Relaxed structures: amorphous SiO2/HfO2 with an oxide layer of 75% B and 25% Ac

Each slab has the added oxide between SiO2 below and HfO2 above. Learned potentials melted, quenched and relaxed it. DFT then relaxed only its middle, for up to 12 steps.

A slab (Ac2B6Hf24O108Si24), relaxed in r2SCAN:
164
Lattice="10.5 0 0 0 10.5 0 0 0 30" pbc="T T F"
O 4.485 0.013 5.313
O 4.401 7.62 5.376
O 4.502 2.638 5.859
Si 3.951 9.093 5.912
O 2.312 8.982 5.953
O 3.802 5.15 6.055
Si 5.057 1.201 6.31
O 6.688 1.162 6.475
O 2.048 3.235 6.687
Si 3.596 3.694 6.704
Si 4.222 6.594 6.656
O 0.42 6.954 7.09
Si 1.615 8.083 7.162
O 10.227 4.294 7.313
O 8.996 0.065 7.362
O 5.656 6.439 7.399
O 4.698 9.013 7.376
O 8.428 6.353 7.588
O 2.917 7.122 7.571
Si 7.608 0.792 7.791
O 4.47 0.941 7.827
Si 0.862 3.185 7.787
Si 9.959 5.845 7.829
O 0.477 1.61 7.97
O 0.916 9.347 7.963
Si 10.395 0.1 8.224
O 4.059 3.789 8.251
Si 6.963 6.134 8.291
Si 5.059 10.08 8.523
O 6.933 4.547 8.581
O 8.03 2.126 8.662
O 6.671 10.283 8.69
O 1.39 3.783 9.214
O 10.303 5.853 9.421
Si 7.192 3.237 9.478
O 6.821 7.096 9.553
O 5.805 2.464 9.736
Si 4.346 3.159 9.718
O 9.863 0.016 9.751
O 4.452 9.774 9.971
Si 0.821 4.904 10.258
O 3.42 2.048 10.486
O 4.505 4.438 10.71
O 7.838 3.738 10.879
O 3.719 7.494 10.887
O 8.727 8.353 10.854
O 1.962 5.748 10.982
Si 7.355 7.553 10.994
Si 9.702 9.627 11.084
Si 4.62 8.759 11.209
O 0.036 4.246 11.482
O 0.666 9.166 11.519
O 6.167 8.493 11.588
O 7.532 6.23 11.897
Si 2.87 6.631 11.967
Si 3.429 1.708 12.099
Si 7.518 4.641 12.196
Si 4.551 4.373 12.34
O 9.011 10.468 12.292
O 2.201 0.811 12.556
O 3.953 9.326 12.609
O 4.825 0.986 12.692
O 3.572 3.17 12.81
O 6.09 4.204 12.81
O 3.938 5.769 12.827
O 10.056 2.206 12.897
Si 10.149 3.774 12.95
O 2.097 7.473 13.102
Hf 1.556 9.495 13.229
O 8.687 4.392 13.304
B 4.732 10.277 13.292
Si 9.358 0.922 13.55
O 0.755 4.224 14.085
O 10.443 8.396 14.14
O 8.038 1.296 14.394
O 0.061 0.316 14.489
O 5.299 9.882 14.463
B 9.164 8.106 14.572
O 8.182 9.049 14.748
O 8.982 6.817 14.954
O 3.055 4.544 15.118
O 2.461 9.711 15.203
O 1.974 2.023 15.302
Si 1.749 3.576 15.293
Ac 0.971 6.599 15.377
Hf 7.075 10.441 15.485
O 5.352 5.111 15.575
B 4.106 4.993 15.904
Hf 1.131 0.44 16.236
O 3.591 7.483 16.265
O 5.11 0.919 16.393
Hf 4.15 9.447 16.416
O 1.03 4.179 16.608
Ac 7.454 5.779 16.566
O 6.153 9.113 16.801
B 4.975 2.052 17.087
O 8.361 0.451 17.238
O 6.046 2.916 17.313
O 3.646 5.344 17.256
B 3.259 6.689 17.332
O 10.331 9.513 17.31
O 10.118 6.149 17.394
O 8.609 3.751 17.493
O 3.806 2.478 17.715
O 0.838 1.733 17.767
O 2.7 10.265 17.771
B 9.273 10.124 17.939
O 7.955 7.672 18.166
Hf 10.401 4.115 18.28
O 2.388 7.147 18.259
Hf 7.622 2.243 18.6
O 5.938 5.7 18.679
O 4.657 8.495 18.731
Hf 6.728 9.263 18.8
Hf 4.839 4.002 18.856
Hf 9.788 7.49 18.862
O 6.461 0.681 19.089
Hf 2.349 1.583 19.091
O 8.95 9.779 19.246
Hf 2.689 8.853 19.45
O 9.299 2.599 19.655
O 10.098 5.569 19.747
O 1.381 3.393 19.82
O 6.383 3.218 19.926
O 3.785 5.234 20.044
O 0.775 8.496 19.991
Hf 5.08 6.855 20.077
O 3.865 2.62 20.308
O 3.355 0.054 20.407
O 1.037 0.791 20.469
O 6.482 8.315 20.573
O 9.026 7.572 20.867
O 3.399 7.773 21.057
Hf 10.479 2.361 21.257
Hf 2.767 4.109 21.455
Hf 5.508 2.167 21.61
Hf 10.079 9.341 21.604
Hf 10.156 5.925 21.738
O 5.993 6.131 21.724
O 6.221 0.302 21.826
O 1.676 5.672 21.971
Hf 2.58 0.581 22.206
O 9.728 0.838 22.349
O 9.77 4.006 22.253
Hf 7.442 7.624 22.288
O 1.828 2.509 22.379
O 7.25 2.713 22.544
O 4.462 4.133 22.48
O 1.294 9.636 22.51
O 0.208 7.547 22.758
Hf 2.299 7.705 22.762
O 8.384 9.304 22.905
O 4.296 1.324 23.03
O 8.506 6.046 22.994
Hf 5.336 9.889 23.444
Hf 8.018 0.962 23.464
Hf 5.103 5.846 23.503
O 3.416 9.438 23.462
O 5.901 7.917 23.614
Hf 8.142 4.089 23.679
O 3.349 6.578 24.006
O 6.488 4.848 24.478
O 6.576 0.27 24.634
O 8.74 2.433 24.583

A slab (Ac2B6Hf24O108Si24), relaxed in r2SCAN:
164
Lattice="10.5 0 0 0 10.5 0 0 0 29" pbc="T T F"
O 0.985 2.749 5.291
O 1.237 5.369 5.418
O 4.037 5.784 5.489
O 2.299 7.861 5.643
O 2.121 0.061 5.665
O 10.129 0.573 5.666
O 9.185 4.072 5.873
Si 1.067 1.28 6
Si 0.334 4.105 5.988
O 6.572 4.59 5.976
Si 2.515 6.272 5.966
O 6.233 7.219 6.037
O 8.583 8.67 5.97
O 7.373 2.01 6.053
Si 5.492 5.781 6.303
Si 7.741 3.559 6.504
Si 1.964 9.177 6.54
O 6.373 9.893 6.51
Si 9.562 9.841 6.578
Si 7.108 8.425 6.669
Si 7.122 0.737 7.068
O 0.416 9.106 7.09
O 8.574 0.166 7.595
O 1.441 1.63 7.569
O 0.587 4.054 7.589
O 2.531 6.176 7.583
O 5.068 5.57 7.863
O 2.905 9.26 7.866
O 3.155 3.699 8.133
O 7.752 3.458 8.16
O 7.347 8.009 8.229
O 6.284 1.317 8.324
Si 1.657 3.068 8.305
Si 3.575 5.255 8.418
Si 6.942 2.5 9.227
Si 2.814 9.321 9.489
Si 7.987 7.695 9.658
O 9.501 8.284 9.736
O 1.604 2.854 9.89
O 2.36 0.277 10.018
O 3.42 5.674 9.956
O 8.129 6.082 9.983
O 1.703 8.24 9.996
O 4.303 9.001 10.082
O 7.95 1.694 10.188
O 5.918 3.301 10.206
O 0.18 6.074 10.519
Si 0.294 7.712 10.558
O 10.445 1.179 10.716
Si 1.538 1.468 10.742
O 6.983 8.483 10.665
O 9.432 3.702 10.788
Si 9.287 5.318 10.877
Si 9.199 2.114 11.097
Si 5.436 8.515 11.149
Si 3.904 5.93 11.468
O 5.121 6.978 11.51
Si 5.535 3.36 11.805
O 4.433 4.528 12.061
O 0.084 8.127 12.107
O 2.068 1.692 12.229
O 4.942 2.001 12.39
O 8.876 5.572 12.422
O 2.717 6.566 12.376
O 5.377 9.483 12.451
O 9.131 9.92 12.475
O 8.785 1.734 12.645
O 6.876 3.734 12.692
B 9.613 8.699 12.883
B 8.406 0.447 12.973
Si 7.788 4.909 13.409
Hf 3.427 1.434 13.655
O 7.335 0.283 13.818
O 6.737 5.988 13.915
Si 5.948 9.869 13.934
Si 2.447 6.826 13.956
O 9.232 8.126 14.038
O 1.948 8.337 14.235
O 1.58 5.561 14.525
O 4.941 0.443 14.604
O 8.636 4.184 14.625
O 2.071 0.197 14.729
O 3.788 2.912 14.833
O 3.81 6.574 14.834
O 6.084 8.593 14.859
B 1.535 9.46 14.915
Ac 6.241 2.589 15.49
Hf 5.877 6.714 15.514
Hf 10.343 4.529 15.729
Hf 3.187 4.672 15.712
O 1.374 3.324 15.771
O 0.498 9.366 15.839
O 5.224 4.823 15.976
Hf 9.562 7.839 15.959
O 7.863 6.637 16.225
O 0.056 6.298 16.486
Ac 0.6 1.24 16.838
O 7.219 1.115 17.034
O 9.723 3.383 17.329
O 2.808 5.295 17.52
O 5.887 7.575 17.706
O 4.938 2.632 17.805
O 9.042 8.335 17.834
O 2.792 1.45 17.92
B 7.749 0.499 18.082
Hf 7.664 6.588 18.229
O 9.127 0.585 18.347
O 6.74 4.869 18.404
B 3.93 2.015 18.465
O 9.251 5.569 19.029
O 7.164 10.108 18.992
O 4.016 9.772 19.141
O 0.763 9.889 19.138
Hf 9.626 3.434 19.334
Hf 5.6 8.658 19.332
Hf 5.853 3.546 19.436
Hf 2.862 5.71 19.442
Hf 9.324 9.353 19.477
Hf 2.44 0.264 19.591
O 0.829 4.931 19.617
B 10.46 6.007 19.551
O 4.045 1.898 19.841
O 0.557 2.175 19.835
O 0.347 7.286 19.847
O 7.726 2.733 19.888
O 4.187 4.473 19.94
O 4.109 7.28 19.914
O 7.575 7.761 19.921
O 2.365 0.738 21.541
O 5.874 0.741 21.539
O 9.375 0.741 21.534
O 2.363 5.99 21.543
O 5.872 5.995 21.539
O 9.369 5.994 21.545
O 2.367 3.262 21.741
O 5.87 3.266 21.731
O 9.368 3.268 21.732
O 2.377 8.515 21.738
O 5.877 8.518 21.729
O 9.38 8.516 21.737
Hf 0.616 2.148 22.024
Hf 4.12 2.15 22.026
Hf 7.622 2.15 22.02
Hf 0.626 7.398 22.031
Hf 4.126 7.401 22.024
Hf 7.626 7.401 22.025
Hf 2.368 4.733 23.126
Hf 5.871 4.735 23.12
Hf 9.369 4.734 23.126
Hf 2.378 9.984 23.126
Hf 5.879 9.983 23.121
Hf 9.379 9.986 23.122
O 0.621 0.773 23.495
O 4.123 0.775 23.494
O 7.631 0.775 23.489
O 7.618 3.584 23.549
O 0.62 6.023 23.503
O 4.119 6.025 23.492
O 7.617 6.027 23.498
O 0.615 3.582 23.553
O 4.122 3.586 23.551
O 0.631 8.831 23.558
O 4.133 8.834 23.553
O 7.626 8.834 23.55

A slab (Ac2B6Hf24O108Si24), relaxed in r2SCAN:
164
Lattice="10.5 0 0 0 10.5 0 0 0 29" pbc="T T F"
O 5.09 1.649 5.296
O 2.459 2.173 5.311
O 3.092 10.142 5.279
O 7.808 2.2 5.561
O 2.63 7.328 5.585
Si 3.602 1.123 5.781
O 6.095 4.151 5.822
O 10.441 2.784 5.876
O 9.418 0.23 6.039
Si 6.279 2.517 6.013
O 2.141 4.635 5.969
O 0.182 6.115 6.031
Si 3.26 8.761 6.129
Si 1.507 3.139 6.208
Si 9.194 1.832 6.337
Si 1.749 6.162 6.362
O 4.846 8.746 6.352
O 8.343 5.433 6.468
O 9.32 8.074 6.596
Si 6.777 5.261 6.813
O 6.265 6.781 6.768
O 7.219 9.412 6.891
Si 9.443 6.507 6.967
Si 8.832 9.543 6.992
Si 6.088 8.315 7.258
O 3.617 1.126 7.412
O 6.202 2.205 7.612
O 2.619 8.9 7.606
O 1.699 2.822 7.803
O 8.988 1.961 7.962
O 1.749 6.509 7.969
O 6.53 4.688 8.313
Si 3.077 2.262 8.439
O 4.138 3.494 8.539
O 9.324 9.931 8.491
O 9.465 6.393 8.599
Si 5.746 3.326 8.69
Si 2.61 7.685 8.681
O 5.972 8.357 8.891
O 3.969 6.852 8.995
Si 9.137 0.894 9.19
O 2.951 1.61 9.909
Si 5.141 7.441 9.902
O 2.005 8.369 9.98
O 10.44 1.327 10.053
O 7.909 0.75 10.245
O 6.112 2.921 10.178
Si 9.692 6.188 10.209
O 5.798 6.125 10.49
O 0.04 4.779 10.62
O 8.303 5.875 10.949
O 4.602 8.454 10.997
O 0.029 7.294 11.082
Si 1.193 8.414 11.36
Si 3.103 1.59 11.525
Si 0.224 0.902 11.6
O 0.493 9.813 11.619
Si 6.845 5.842 11.669
Si 5.813 2.973 11.762
Si 7.795 0.672 11.885
B 10.325 4.431 11.865
O 3.661 0.158 12.022
O 4.206 2.71 11.989
O 1.556 1.724 12.086
O 6.42 4.399 12.298
Si 3.948 9.102 12.295
O 9.311 1.081 12.396
O 6.697 1.768 12.379
O 7.305 9.704 12.361
O 2.432 8.381 12.514
O 6.767 7.062 12.679
O 10.041 4.162 13.028
Si 6.675 8.545 13.363
O 5.027 8.86 13.476
O 2.781 6.213 14.199
O 0.166 8.162 14.49
O 7.523 8.387 14.678
O 7.908 1.317 14.835
Hf 2.004 7.926 14.867
O 5.535 0.779 15.218
B 9.136 0.84 15.238
O 10.301 1.549 15.164
B 6.626 1.555 15.296
O 4.431 3.764 15.267
O 2.398 9.905 15.446
Ac 9.485 4.003 15.761
Hf 3.019 5.153 15.828
O 6.556 2.803 15.936
Hf 9.088 8.12 15.927
O 9.28 10.182 15.916
O 1.328 3.996 16.013
B 5.274 3.422 16.226
O 9.779 6.272 16.377
Hf 4.146 0.12 16.537
Hf 0.794 0.173 16.549
O 1.963 6.897 16.536
O 4.465 8.706 16.647
O 4.543 6.29 16.756
O 2.529 1.249 17.23
B 4.843 7.527 17.265
O 7.814 8.25 17.402
O 0.326 8.873 17.443
O 5.079 3.542 17.562
O 10.48 1.483 17.913
O 7.834 4.416 17.886
Hf 0.768 6.069 17.942
O 5.407 0.684 18.053
Hf 1.54 2.967 18.14
O 2.524 4.789 18.052
O 10.391 4.312 18.284
Hf 6.87 2.763 18.375
O 5.433 7.567 18.5
O 7.657 0.879 18.558
B 6.451 0.22 18.825
O 9.447 6.758 19.132
Hf 7.38 8.076 19.235
Ac 4.57 5.356 19.318
Hf 0.187 8.519 19.522
Hf 9.603 1.005 19.704
Hf 8.714 4.871 19.674
O 1.457 6.871 19.683
O 8.949 9.523 19.686
O 8.747 2.843 19.798
O 6.371 9.812 19.82
O 1.451 2.84 19.996
O 6.158 3.324 20.002
O 7.036 6.222 20.015
O 0.968 10.246 19.951
O 5.162 1.266 21.626
O 10.413 1.271 21.614
O 5.158 4.76 21.628
O 10.408 4.766 21.614
O 5.159 8.256 21.627
O 10.41 8.268 21.616
O 2.442 1.265 21.81
O 7.691 1.263 21.82
O 2.438 4.769 21.812
O 7.685 4.761 21.828
O 2.44 8.268 21.812
O 7.688 8.263 21.823
Hf 1.325 3.017 22.093
Hf 6.574 3.011 22.114
Hf 1.323 6.518 22.096
Hf 6.574 6.512 22.114
Hf 1.325 10.018 22.096
Hf 6.577 10.013 22.11
Hf 3.908 1.264 23.207
Hf 9.166 1.264 23.205
Hf 3.907 4.765 23.208
Hf 9.165 4.762 23.206
Hf 3.907 8.264 23.208
Hf 9.164 8.264 23.206
O 2.761 3.016 23.623
O 5.204 3.011 23.587
O 8.018 3.011 23.64
O 10.461 3.017 23.572
O 2.761 6.518 23.627
O 5.204 6.509 23.587
O 8.019 6.515 23.636
O 10.46 6.515 23.573
O 2.76 10.016 23.63
O 5.203 10.013 23.577
O 8.018 10.015 23.636
O 10.459 10.019 23.571

A slab (Ac2B6Hf24O108Si24), relaxed in r2SCAN:
164
Lattice="10.5 0 0 0 10.5 0 0 0 29" pbc="T T F"
O 4.387 8.602 5.23
O 2.157 7.042 5.37
O 7.006 9.18 5.395
O 1.742 9.541 5.448
O 4.971 0.527 5.64
O 9.665 8.575 5.657
Si 2.89 8.423 5.805
Si 5.517 9.542 5.947
O 10.315 5.756 6.05
O 5.868 2.868 6.084
O 2.182 4.626 6.109
O 10.125 0.453 6.177
O 7.888 6.806 6.153
Si 8.16 8.385 6.229
O 8.047 4.34 6.254
Si 1.388 6 6.347
Si 0.329 9.527 6.267
O 3.144 2.26 6.393
Si 4.702 1.822 6.551
O 0.4 2.81 6.568
Si 8.85 5.644 6.718
Si 1.938 3.24 6.872
Si 7.188 3.207 6.976
Si 9.874 1.693 7.149
O 8.286 2.009 7.132
O 3.113 8.473 7.422
O 5.635 9.435 7.56
O 8.072 8.752 7.823
O 0.643 9.047 7.805
O 1.496 6.551 7.879
O 4.987 1.571 8.144
O 8.966 5.626 8.342
Si 1.843 8.073 8.346
O 6.578 3.609 8.446
O 1.97 3.516 8.457
O 10.328 1.296 8.634
Si 6.776 9.222 8.687
Si 5.38 2.717 9.262
O 6.62 7.917 9.645
O 7.102 10.482 9.616
O 9.252 3.399 9.805
Si 8.857 4.988 9.832
O 2.414 8.262 9.805
O 4.048 3.489 9.867
Si 10.315 2.156 10.047
Si 2.41 3.669 9.983
O 7.401 5.485 10.453
O 5.879 1.948 10.61
O 1.317 2.602 10.591
O 2.079 5.045 10.811
O 9.971 5.613 10.808
Si 6.781 6.929 10.904
Si 6.311 0.428 10.952
O 9.776 1.222 11.232
O 5.148 9.809 11.215
Si 1.96 8.602 11.305
O 1.313 10.061 11.33
Si 0.856 5.807 11.595
O 5.285 7.065 11.565
O 0.985 7.404 11.687
O 9.446 9.216 11.863
Si 10.431 0.008 12.081
Si 4.78 8.507 12.149
O 7.691 7.421 12.16
O 7.2 0.385 12.289
O 3.196 8.499 12.32
Si 8.71 8.344 12.975
O 0.727 5.424 13.164
O 0.151 0.201 13.63
O 5.399 8.802 13.611
B 7.136 10.476 13.574
O 8.598 3.107 13.855
O 9.621 7.473 14.003
O 7.958 9.44 14.02
B 9.653 3.641 14.436
O 6.402 0.746 14.455
Si 0.003 6.137 14.452
O 0.34 2.997 14.701
O 9.485 4.968 14.978
B 5.167 8.552 14.957
Ac 6.851 3.425 15.438
B 5.565 0.43 15.521
O 2.513 3.501 15.518
O 4.997 7.337 15.468
B 1.357 2.747 15.555
O 1.014 6.606 15.603
O 5.14 9.671 15.778
Ac 9.947 10.302 15.802
O 4.637 4.588 15.96
B 3.318 4.356 16.201
O 5.205 1.48 16.299
O 1.241 1.661 16.41
O 8.34 1.654 16.366
O 2.858 5.16 17.257
Hf 4.896 6.416 17.259
O 6.85 5.56 17.392
O 8.963 8.707 17.522
Hf 1.395 6.789 17.565
O 0.969 8.78 17.601
O 6.575 3.057 17.967
O 3.302 7.594 17.962
O 6.232 7.933 18.021
O 10.061 3.211 18.128
O 9.986 6.171 18.055
O 3.116 2.592 18.235
Hf 8.107 7.013 18.169
Hf 4.997 1.685 18.34
Hf 8.35 1.902 18.293
O 9.867 0.594 18.511
Hf 1.179 1.787 18.458
O 6.86 0.623 18.874
O 4.459 10.371 18.873
O 4.779 5.38 19.162
Hf 10.217 9.226 19.191
O 1.644 0.118 19.384
O 1.477 5.478 19.351
Hf 2.962 9.04 19.398
Hf 3.076 4.267 19.462
Hf 6.569 4.411 19.5
Hf 10.079 4.629 19.528
Hf 6.283 9.29 19.482
O 8.182 5.63 19.728
O 8.251 8.373 19.891
O 4.907 2.947 19.997
O 1.274 3.063 20.022
O 8.245 3.086 20.002
O 1.225 8.062 20.003
O 4.712 8.206 20.111
O 3.019 4.177 21.63
O 6.521 4.174 21.629
O 10.018 4.176 21.628
O 3.026 9.422 21.625
O 6.52 9.426 21.627
O 10.027 9.428 21.624
O 3.022 1.649 21.816
O 6.517 1.648 21.82
O 10.019 1.651 21.822
O 3.02 6.898 21.826
O 6.524 6.896 21.817
O 10.016 6.9 21.823
Hf 1.27 2.766 22.108
Hf 4.769 2.768 22.11
Hf 8.268 2.766 22.111
Hf 1.269 8.014 22.108
Hf 4.773 8.014 22.109
Hf 8.269 8.016 22.108
Hf 3.022 0.178 23.207
Hf 6.519 0.181 23.211
Hf 10.021 0.179 23.209
Hf 3.017 5.428 23.215
Hf 6.52 5.43 23.212
Hf 10.015 5.428 23.214
O 1.274 1.324 23.632
O 4.768 1.329 23.638
O 8.268 1.329 23.638
O 1.267 4.133 23.584
O 4.767 4.136 23.585
O 8.267 4.136 23.584
O 1.264 6.575 23.638
O 4.772 6.577 23.636
O 8.266 6.58 23.643
O 1.274 9.383 23.579
O 4.773 9.385 23.582
O 8.274 9.389 23.576

A slab (Ac2B6Hf24O108Si24), relaxed in r2SCAN:
164
Lattice="10.5 0 0 0 10.5 0 0 0 29" pbc="T T F"
O 1.002 2.716 5.342
O 2.104 0.169 5.405
O 2.278 7.878 5.364
O 9.487 4.816 5.459
O 1.642 5.239 5.471
O 3.65 2.209 5.607
O 10.461 9.365 5.667
Si 0.465 4.179 5.884
Si 1.547 9.244 5.946
Si 2.14 1.703 5.957
O 4.192 6.049 6.049
O 9.032 7.354 6.05
O 7.857 9.764 6.013
O 6.905 5.936 6.107
Si 2.596 6.413 6.069
O 5.622 3.816 6.206
Si 8.516 5.862 6.32
O 6.033 1.217 6.379
Si 9.152 8.893 6.478
Si 4.952 2.414 6.555
Si 5.515 5.344 6.722
Si 6.982 0.121 7.081
O 0.287 3.91 7.474
O 1.738 9.137 7.549
O 2.01 1.713 7.593
O 2.138 6.531 7.624
O 8.753 5.523 7.884
O 6.092 9.52 7.911
O 8.085 0.843 8.065
O 4.447 2.524 8.105
O 9.304 9.105 8.114
O 5.449 5.414 8.358
Si 2.284 7.912 8.446
O 3.814 0.083 8.473
Si 3.244 1.565 8.635
Si 9.769 4.477 8.575
O 3.886 8.082 8.695
Si 4.805 9.402 8.882
Si 8.86 10.335 9.073
O 8.964 3.308 9.286
O 0.18 5.314 9.601
O 1.435 7.672 9.828
O 10.086 0.445 9.909
Si 5.588 5.052 9.947
O 2.76 1.973 10.072
O 7.771 10.018 10.209
O 6.643 3.852 10.319
O 5.242 9.49 10.444
O 4.137 4.638 10.503
Si 0.794 6.384 10.619
Si 8.155 3.404 10.683
O 6.089 6.357 10.796
Si 9.833 1.174 11.348
O 8.392 1.95 11.35
Si 6.623 9.736 11.262
O 1.95 5.67 11.485
Si 2.193 1.918 11.583
O 0.578 2.161 11.554
O 8.929 4.417 11.657
O 10.078 6.78 11.652
Si 3.201 4.711 11.831
O 7.156 8.443 12.019
Si 6.492 7.004 12.232
O 2.596 0.547 12.256
O 2.784 3.239 12.308
O 6.241 0.321 12.41
Si 9.175 5.735 12.527
O 9.75 0.094 12.568
O 7.678 6.191 12.95
O 4.001 5.351 13.075
O 5.203 7.359 13.164
B 4.014 6.662 13.492
B 6.285 0.69 13.724
Ac 3.487 9.664 13.843
O 9.926 5.406 13.931
Si 10.153 0.391 14.106
O 3.054 7.338 14.094
O 6.217 1.927 14.185
O 10.119 1.914 14.507
O 1.045 10.15 14.574
O 6.154 10.189 14.768
B 9.95 6.186 15.066
O 9.134 9.999 15.127
O 0.079 7.37 15.157
O 3.767 1.204 15.394
O 7.36 7.489 15.562
Hf 5.613 1.648 16.138
Hf 7.474 9.346 16.094
O 9.311 5.642 16.177
Hf 0.332 9.036 16.167
O 7.268 3.162 16.25
Ac 9.765 3.104 16.458
O 2.476 9.352 16.602
Hf 2.502 1.089 16.954
B 6.466 3.915 17
O 0.393 0.519 17.246
O 5.196 3.439 17.239
Hf 7.912 6.646 17.238
O 6.994 0.514 17.285
O 1.88 2.964 17.367
O 9.117 8.498 17.364
O 4.439 0.978 17.803
O 6.776 5.015 17.763
B 2.405 8.578 17.762
O 1.095 8.121 17.947
O 6.528 8.135 17.877
O 0.033 4.613 18.343
O 3.467 8.326 18.542
O 8.998 2.013 18.718
O 3.543 5.316 18.666
O 2.304 0.68 18.937
O 9.097 6.429 19.043
Hf 1.967 4.14 19.053
B 10.253 5.664 19.116
Hf 5.137 4.403 19.234
Hf 0.208 0.926 19.261
Hf 7.479 0.932 19.258
Hf 5.228 8.053 19.319
Hf 10 8.32 19.357
O 8.911 10.013 19.534
O 3.649 3.012 19.735
Hf 4.043 1.102 19.755
O 6.124 2.443 19.824
O 0.779 6.168 19.887
O 5.815 6.234 19.933
O 5.735 9.952 19.903
O 0.899 2.657 19.999
O 0.819 9.618 20.02
O 7.597 0.976 21.548
O 2.35 0.98 21.56
O 2.353 4.477 21.567
O 7.6 4.482 21.551
O 2.35 7.972 21.56
O 7.598 7.974 21.555
O 5.07 0.968 21.748
O 10.326 0.978 21.75
O 10.325 7.976 21.748
O 5.076 4.471 21.757
O 10.327 4.475 21.754
O 5.074 7.969 21.755
Hf 0.944 2.726 22.049
Hf 6.187 2.72 22.032
Hf 0.944 6.226 22.045
Hf 6.193 6.221 22.043
Hf 0.941 9.725 22.04
Hf 6.188 9.721 22.038
Hf 3.606 0.967 23.145
Hf 8.853 0.975 23.134
Hf 8.854 4.475 23.137
Hf 3.606 7.967 23.146
Hf 8.857 7.975 23.137
Hf 3.609 4.468 23.15
O 2.314 2.72 23.524
O 7.562 2.727 23.5
O 2.314 6.227 23.522
O 7.563 6.226 23.516
O 2.314 9.725 23.512
O 7.562 9.731 23.506
O 4.758 2.715 23.567
O 10.002 2.724 23.57
O 4.758 6.217 23.573
O 10.003 6.227 23.564
O 4.757 9.717 23.57
O 10.003 9.725 23.563

A slab (Ac2B6Hf24O108Si24), relaxed in r2SCAN:
164
Lattice="10.5 0 0 0 10.5 0 0 0 29" pbc="T T F"
O 3.56 4.599 5.216
O 1.228 3.155 5.419
O 5.62 2.829 5.542
O 6.222 5.467 5.47
O 1.014 5.761 5.569
O 0.452 0.403 5.813
O 6.392 0.08 5.927
Si 5.069 4.354 5.862
Si 2.032 4.522 5.868
O 8.871 6.285 5.884
O 6.923 8.059 5.991
O 0.21 8.219 6.074
Si 7.275 6.494 6.225
Si 0.953 1.858 6.38
Si 10.4 6.647 6.37
Si 6.131 1.59 6.494
Si 10.399 9.663 6.746
Si 7.186 9.444 6.806
O 8.786 9.761 6.916
O 2.431 1.623 6.989
O 7.603 1.926 7.053
O 10.278 2.245 7.434
O 4.848 4.446 7.469
O 2.263 4.556 7.48
O 5.017 1.381 7.648
O 8.531 4.134 7.809
O 7.056 6.276 7.817
Si 8.781 2.547 7.941
O 0.083 6.417 7.98
Si 3.51 1.493 8.181
O 0.661 9.747 8.192
O 6.623 9.384 8.341
Si 3.548 4.322 8.438
Si 7.683 5.137 8.747
O 3.064 0.186 8.991
O 3.448 2.837 9.086
O 8.907 8.378 9.184
Si 9.74 6.973 9.284
O 8.622 2.063 9.463
Si 1.682 9.988 9.463
O 6.529 4.415 9.577
O 3.572 5.425 9.598
O 8.737 5.809 9.737
Si 7.478 9.003 9.726
O 2.007 8.678 10.409
O 1.049 0.541 10.533
O 0.151 7.086 10.572
O 7.596 10.43 10.557
O 6.929 7.803 10.718
Si 7.872 1.521 10.786
O 6.652 2.515 11.233
Si 6.414 4.13 11.168
Si 3.727 5.405 11.205
O 3.934 6.953 11.646
Si 1.006 7.996 11.572
O 4.92 4.432 11.657
O 2.423 4.748 11.875
O 7.385 5.244 11.879
O 8.868 1.833 12.025
O 10.412 4.196 12.031
Si 1.238 0.309 12.139
Si 7.323 6.893 12.072
O 0.525 9.327 12.398
O 5.087 9.4 12.514
Si 10.009 2.733 12.661
Si 1.095 5.15 12.678
O 1.193 6.801 12.725
O 8.575 7.65 12.748
Si 4.75 7.843 12.734
O 0.749 1.708 12.767
O 2.665 0.19 12.86
O 6.078 7.03 13.107
O 3.774 8.05 14.039
Hf 4.107 10.26 14.039
B 9.02 7.495 14.082
O 1.225 4.519 14.229
O 5.091 1.427 14.283
O 9.83 3.053 14.266
O 9.285 6.246 14.478
B 0.564 3.406 14.724
O 5.562 4.493 14.854
O 9.168 8.596 14.914
B 6.173 1.396 15.102
O 6.926 2.525 15.324
B 6.626 3.843 15.483
B 4.438 4.63 15.606
O 6.491 0.202 15.739
O 3.601 5.765 15.652
O 0.397 0.547 15.761
Hf 2.885 7.714 15.805
O 1.009 2.91 15.927
O 0.937 7.639 15.957
O 3.329 9.735 16.003
B 1.038 1.558 16.364
O 7.399 4.562 16.362
Hf 10.256 9.277 16.416
Ac 10.068 5.445 16.458
O 4.167 3.768 16.628
O 1.795 1.417 17.49
O 8.241 1.482 17.626
Hf 6.938 0.071 17.692
O 3.482 7.51 17.674
O 8.492 6.69 17.783
O 4.947 0.8 17.928
Hf 3.582 5.292 17.869
O 8.839 9.368 17.86
O 5.429 6.061 18.031
O 1.573 5.686 18.12
O 1.267 9.183 18.057
Hf 3.056 10.4 18.126
Hf 7.224 5.153 18.274
O 9.182 4.096 18.653
O 6.505 8.879 18.834
Ac 1.296 3.14 19.25
O 6.576 3.55 19.236
O 3.671 3.774 19.172
Hf 1.735 7.579 19.246
Hf 8.428 2.358 19.349
Hf 8.457 7.923 19.299
Hf 4.971 2.26 19.389
Hf 4.995 7.664 19.356
O 3.442 9.029 19.566
O 6.773 1.072 19.823
O 3.195 1.219 19.799
O 10.304 7.139 19.767
O 10.16 1.472 19.883
O 3.362 6.388 19.901
O 6.936 6.552 19.906
O 1.523 2.453 21.505
O 5.026 2.456 21.502
O 8.517 2.459 21.506
O 1.539 7.702 21.498
O 5.033 7.705 21.498
O 8.525 7.707 21.504
O 1.532 5.175 21.697
O 5.032 5.177 21.7
O 8.531 5.181 21.707
O 1.528 10.427 21.694
O 5.032 10.43 21.693
O 8.53 10.429 21.696
Hf 3.28 1.044 21.982
Hf 6.78 1.048 21.985
Hf 10.279 1.043 21.987
Hf 3.283 6.293 21.984
Hf 6.78 6.296 21.99
Hf 10.284 6.29 21.987
Hf 1.529 3.707 23.09
Hf 5.028 3.707 23.09
Hf 8.527 3.708 23.094
Hf 1.534 8.955 23.083
Hf 5.033 8.958 23.082
Hf 8.531 8.96 23.087
O 3.279 2.413 23.457
O 6.773 2.415 23.463
O 10.273 2.411 23.46
O 3.277 4.856 23.515
O 6.778 4.858 23.519
O 10.283 4.853 23.52
O 3.287 7.664 23.455
O 6.777 7.666 23.462
O 10.289 7.661 23.454
O 3.281 10.106 23.507
O 6.783 10.108 23.51
O 10.281 10.102 23.513
